Relaxed structures: Fm-3m RbF(100) on F-43m CdTe(110)

6 cells of RbF(100) on 3 of CdTe(110), with [011] along [1-1-2]; the film is strained by +1.1% and −4.6% in the plane and +0.9% along its normal. The learned potential PET-MAD placed the film on the substrate, for up to three pairs of terminations. DFT then relaxed up to 6 Å on each side of the interface, with the rest of the substrate held and the rest of the film rigid, and the same atoms of each slab alone.

The interface (30 Cd, 42 F, 42 Rb and 30 Te atoms), relaxed in r2SCAN+rVV10:
144
Lattice="4.6152 6.5269 0 -9.2304 6.5269 0 0 0 56" pbc="T T F"
Te -4.618 5.041 7.47
Te -0.002 5.041 7.47
Te -4.618 11.568 7.47
Cd -2.311 3.733 8.276
Cd 2.304 3.733 8.276
Cd -2.311 10.26 8.276
Cd -4.616 6.459 9.89
Cd -0.001 6.459 9.89
Cd -4.616 12.986 9.89
Te -6.926 8.105 10.018
Te -2.31 8.105 10.018
Te 2.305 8.106 10.018
Cd -2.308 3.264 12.28
Cd 2.308 3.264 12.28
Te -4.615 4.895 12.28
Te 0 4.895 12.28
Cd -2.308 9.79 12.28
Te -4.615 11.422 12.28
Cd 0 0 14.588
Te -2.308 1.632 14.588
Cd -4.615 6.527 14.588
Cd 0 6.527 14.588
Te -6.923 8.159 14.588
Te -2.308 8.159 14.588
Cd -2.308 3.264 16.896
Cd 2.308 3.264 16.896
Te -4.615 4.895 16.896
Te 0 4.895 16.896
Cd -2.308 9.79 16.896
Te -4.615 11.422 16.896
Cd 0 0 19.203
Te -2.308 1.632 19.203
Cd -4.615 6.527 19.203
Cd 0 6.527 19.203
Te -6.923 8.159 19.203
Te -2.308 8.159 19.203
Cd -2.308 3.264 21.511
Cd 2.308 3.263 21.511
Te -4.615 4.895 21.511
Te 0 4.895 21.511
Cd -2.308 9.79 21.511
Te -4.615 11.422 21.511
Cd 0 0 23.818
Te -2.308 1.632 23.818
Cd -4.615 6.527 23.818
Cd 0 6.527 23.818
Te -6.923 8.159 23.818
Te -2.308 8.159 23.818
Cd -2.277 3.367 26.042
Te -4.602 11.309 26.044
Cd 2.257 3.232 26.147
Te -4.652 4.877 26.125
Te 0.036 4.997 26.218
Cd -2.265 9.652 26.192
Cd -0.045 0.462 27.665
Cd -4.649 6.578 28.347
Te -2.229 1.937 28.446
Cd 0.074 6.877 28.366
Te -6.952 8.221 28.483
Te -2.38 8.271 28.593
F -4.784 5.622 30.407
F 0.352 6.395 30.593
Rb 0.872 3.68 31.322
Rb 0.125 9.313 31.301
Rb -2.96 11.381 31.252
Rb -2.206 5.971 31.476
Rb 3.221 7.071 31.634
Rb -5.201 8.245 31.636
F -5.648 10.914 31.699
F -7.924 7.501 31.826
F -1.85 3.299 31.851
F -2.471 8.712 31.933
F 0.154 9.26 34.335
F 0.919 3.879 34.364
Rb -4.869 5.424 34.444
F -2.204 5.991 34.378
Rb 0.469 6.545 34.397
F 3.131 7.049 34.443
F -5.252 8.106 34.444
Rb -5.599 10.868 34.403
F -2.895 11.461 34.389
Rb -1.763 3.266 34.471
Rb -7.981 7.642 34.455
Rb -2.555 8.742 34.51
F -1.785 3.267 37.24
Rb 0.908 3.81 37.24
F -4.861 5.442 37.24
Rb -2.169 5.986 37.24
F 0.523 6.53 37.24
Rb 3.215 7.074 37.24
F -7.938 7.618 37.24
Rb -5.246 8.162 37.24
F -2.554 8.706 37.24
Rb 0.138 9.25 37.24
F -5.631 10.881 37.24
Rb -2.938 11.425 37.24
Rb -1.785 3.267 40.06
F 0.908 3.81 40.06
Rb -4.861 5.442 40.06
F -2.169 5.986 40.06
Rb 0.523 6.53 40.06
F 3.215 7.074 40.06
Rb -7.938 7.618 40.06
F -5.246 8.162 40.06
Rb -2.554 8.706 40.06
F 0.138 9.25 40.06
Rb -5.631 10.881 40.06
F -2.938 11.425 40.06
F -1.785 3.267 42.88
Rb 0.908 3.81 42.88
F -4.861 5.442 42.88
Rb -2.169 5.986 42.88
F 0.523 6.53 42.88
Rb 3.215 7.074 42.88
F -7.938 7.618 42.88
Rb -5.246 8.162 42.88
F -2.554 8.706 42.88
Rb 0.138 9.25 42.88
F -5.631 10.881 42.88
Rb -2.938 11.425 42.88
Rb -1.778 3.274 45.695
F 0.909 3.816 45.729
Rb -4.854 5.449 45.695
F -2.167 5.992 45.729
Rb 0.53 6.537 45.695
F 3.217 7.079 45.729
Rb -7.931 7.625 45.695
F -5.244 8.167 45.729
Rb -2.547 8.713 45.695
F 0.14 9.255 45.729
Rb -5.624 10.888 45.695
F -2.937 11.431 45.729
F -1.789 3.266 48.464
Rb 0.905 3.811 48.526
F -4.866 5.442 48.464
Rb -2.172 5.986 48.526
F 0.519 6.529 48.464
Rb 3.212 7.074 48.526
F -7.942 7.617 48.464
Rb -5.249 8.162 48.526
F -2.558 8.705 48.464
Rb 0.136 9.25 48.526
F -5.635 10.881 48.464
Rb -2.941 11.426 48.526

The strained slab of Fm-3m RbF(100) alone (42 F and 42 Rb atoms), relaxed in r2SCAN+rVV10:
84
Lattice="4.6152 6.5269 0 -9.2304 6.5269 0 0 0 30.24" pbc="T T F"
F -1.779 3.263 6.715
Rb 0.915 3.807 6.653
F -4.855 5.438 6.715
Rb -2.162 5.983 6.653
F 0.529 6.526 6.715
Rb 3.222 7.07 6.653
F -7.932 7.614 6.715
Rb -5.239 8.158 6.653
F -2.548 8.702 6.715
Rb 0.146 9.246 6.653
F -5.625 10.877 6.715
Rb -2.931 11.422 6.653
Rb -1.776 3.263 9.487
F 0.914 3.807 9.456
Rb -4.853 5.438 9.487
F -2.162 5.983 9.456
Rb 0.531 6.526 9.487
F 3.222 7.07 9.456
Rb -7.93 7.614 9.487
F -5.239 8.158 9.456
Rb -2.545 8.702 9.487
F 0.145 9.246 9.456
Rb -5.622 10.877 9.487
F -2.932 11.422 9.456
F -1.775 3.262 12.301
Rb 0.917 3.806 12.301
F -4.852 5.438 12.301
Rb -2.16 5.981 12.301
F 0.532 6.525 12.301
Rb 3.225 7.069 12.301
F -7.929 7.613 12.301
Rb -5.237 8.157 12.301
F -2.544 8.701 12.301
Rb 0.148 9.245 12.301
F -5.621 10.877 12.301
Rb -2.929 11.421 12.301
Rb -1.775 3.262 15.121
F 0.917 3.806 15.121
Rb -4.852 5.438 15.121
F -2.16 5.981 15.121
Rb 0.532 6.525 15.121
F 3.225 7.069 15.121
Rb -7.929 7.613 15.121
F -5.237 8.157 15.121
Rb -2.544 8.701 15.121
F 0.148 9.245 15.121
Rb -5.621 10.877 15.121
F -2.929 11.421 15.121
F -1.775 3.262 17.941
Rb 0.917 3.806 17.941
F -4.852 5.438 17.941
Rb -2.16 5.981 17.941
F 0.532 6.525 17.941
Rb 3.225 7.069 17.941
F -7.929 7.613 17.941
Rb -5.237 8.157 17.941
F -2.544 8.701 17.941
Rb 0.148 9.245 17.941
F -5.621 10.877 17.941
Rb -2.929 11.421 17.941
Rb -1.768 3.269 20.756
F 0.919 3.811 20.79
Rb -4.845 5.444 20.756
F -2.158 5.987 20.79
Rb 0.539 6.532 20.756
F 3.227 7.075 20.79
Rb -7.922 7.62 20.756
F -5.235 8.162 20.79
Rb -2.537 8.708 20.756
F 0.15 9.25 20.79
Rb -5.614 10.884 20.756
F -2.927 11.426 20.79
F -1.779 3.261 23.525
F -4.856 5.437 23.525
F 0.528 6.525 23.525
F -7.933 7.613 23.525
F -2.549 8.7 23.525
F -5.625 10.876 23.525
Rb 0.914 3.806 23.587
Rb -2.163 5.982 23.587
Rb 3.222 7.07 23.587
Rb -5.239 8.157 23.587
Rb 0.145 9.245 23.587
Rb -2.932 11.421 23.587
